Relaxed structures: Pm-3m YbIn(111) on P63/mmc V2GaC(0001)

1 cell of YbIn(111) on 3 of V2GaC(0001), with [1-10] along [1-100]; the film is strained by −4.7% and −4.7% in the plane and +1.7% along its normal. The learned potential PET-MAD placed the film on the substrate, for up to three pairs of terminations. DFT then relaxed up to 6 Å on each side of the interface, with the rest of the substrate held and the rest of the film rigid, and the same atoms of each slab alone.

The interface (6 C, 6 Ga, 6 In, 12 V and 6 Yb atoms), relaxed in r2SCAN+rVV10:
36
Lattice="0 5.0438 0 -4.368 -2.5219 0 0 0 38.4" pbc="T T F"
Ga -4.367 -0.835 6.599
Ga -1.455 -0.835 6.599
Ga -2.911 1.687 6.599
V -2.912 -1.679 8.684
V -1.456 0.843 8.684
V 0 3.365 8.684
C -2.914 0.003 9.785
C -0.002 0.003 9.785
C -1.458 2.525 9.785
V -1.457 -0.838 10.887
V -2.913 1.684 10.887
V -0.001 1.684 10.887
Ga -1.458 0.839 12.968
Ga -2.912 3.361 12.969
Ga -0.002 3.363 12.97
V -2.913 1.677 15.066
V -0.002 1.676 15.068
V -1.459 4.2 15.062
C -2.929 0.013 16.182
C -4.349 2.521 16.18
C -1.468 2.498 16.181
V -2.903 -1.66 17.241
V -1.445 0.813 17.242
V -0.034 3.357 17.234
In -2.933 1.681 19.469
Yb -0.021 1.679 20.183
In -1.481 -0.853 21.255
Yb -2.935 1.674 22.574
In -0.023 1.673 23.634
Yb -1.481 -0.845 24.718
In -2.937 1.677 25.816
Yb -0.025 1.676 26.945
In -1.482 -0.844 28.204
Yb -2.939 1.676 29.246
In -0.026 1.677 30.3
Yb -1.486 -0.846 31.625

The strained slab of Pm-3m YbIn(111) alone (6 In and 6 Yb atoms), relaxed in r2SCAN+rVV10:
12
Lattice="0 5.0438 0 -4.368 -2.5219 0 0 0 25.6" pbc="T T F"
In -2.927 1.558 6.656
Yb -0.018 1.554 7.63
In -1.478 4.068 8.566
Yb -2.931 1.552 9.882
In -0.019 1.551 11.047
Yb -1.469 4.085 12.099
In -2.925 1.563 13.198
Yb -0.012 1.563 14.327
In -1.469 4.086 15.586
Yb -2.927 1.563 16.628
In -0.014 1.563 17.681
Yb -1.474 4.085 19.006

The interface (6 C, 6 Ga, 6 In, 12 V and 6 Yb atoms), relaxed in r2SCAN+rVV10:
36
Lattice="0 5.0438 0 -4.368 -2.5219 0 0 0 38.4" pbc="T T F"
Ga -4.367 -0.835 6.691
Ga -1.455 -0.835 6.691
Ga -2.911 1.687 6.691
V -2.912 -1.679 8.776
V -1.456 0.843 8.776
V 0 3.365 8.776
C -2.914 0.003 9.877
C -0.002 0.003 9.877
C -1.458 2.525 9.877
V -1.457 -0.838 10.979
V -2.913 1.684 10.979
V -0.001 1.684 10.979
Ga -2.913 -1.679 13.065
Ga -1.457 0.843 13.066
Ga -0.001 3.363 13.066
V -4.367 -0.838 15.164
V -1.456 -0.84 15.159
V -2.912 1.684 15.17
C -4.351 -2.511 16.286
C -2.93 0.013 16.285
C -1.458 2.504 16.285
V -2.889 -1.664 17.354
V -1.456 0.814 17.351
V -0.028 3.377 17.353
In -0.001 1.673 19.671
Yb -2.909 1.673 19.827
Yb -1.455 4.202 21.342
In -2.912 1.678 22.854
Yb -0.003 1.675 23.546
In -1.471 4.183 24.887
Yb -2.927 1.661 25.986
In -0.01 1.663 27.033
Yb -1.47 4.183 28.282
In -2.932 1.657 29.825
Yb -0.016 1.66 30.749
In -1.472 4.183 31.505

The strained slab of Pm-3m YbIn(111) alone (6 In and 6 Yb atoms), relaxed in r2SCAN+rVV10:
12
Lattice="0 5.0438 0 -4.368 -2.5219 0 0 0 25.6" pbc="T T F"
Yb -2.919 1.669 6.8
In -0.006 1.67 7.946
Yb -1.457 4.201 9.06
In -2.908 1.688 10.154
Yb -4.366 -0.839 11.296
In -1.456 4.202 12.416
Yb -2.912 1.68 13.515
In -4.363 -0.84 14.562
Yb -1.455 4.202 15.811
In -2.917 1.676 17.354
Yb -0.001 1.679 18.278
In -1.457 4.202 19.034

The interface (6 C, 6 Ga, 6 In, 12 V and 6 Yb atoms), relaxed in r2SCAN+rVV10:
36
Lattice="0 5.0438 0 -4.368 -2.5219 0 0 0 38.4" pbc="T T F"
V -2.913 1.68 6.578
V -0.001 1.68 6.578
V -1.457 4.202 6.578
C -2.911 0 7.62
C -4.367 2.522 7.62
C -1.455 2.522 7.62
V -4.366 0.841 8.721
V -1.454 0.84 8.721
V -2.91 3.362 8.721
Ga -1.456 -0.841 10.82
Ga -2.912 1.681 10.82
Ga 0 1.681 10.82
V -2.911 -1.676 12.905
V -1.455 0.837 12.905
V -0.007 3.364 12.907
C -2.91 -0.001 14.011
C -1.456 2.524 14.01
C -0.001 5.042 14.012
V -4.366 -0.841 15.096
V -2.909 1.68 15.084
V -1.454 4.202 15.127
Ga -2.912 -1.621 17.216
Ga -1.397 0.807 17.217
Ga -0.049 3.328 17.217
In -2.908 1.682 19.314
Yb -4.364 -0.839 20.067
In -1.46 4.198 21.453
Yb -2.914 1.683 22.513
In -0.002 1.685 23.543
Yb -1.46 -0.841 24.745
In -2.916 1.681 25.843
Yb -0.003 1.681 26.972
In -1.46 -0.84 28.232
Yb -2.918 1.681 29.274
In -0.005 1.682 30.327
Yb -1.465 -0.841 31.652
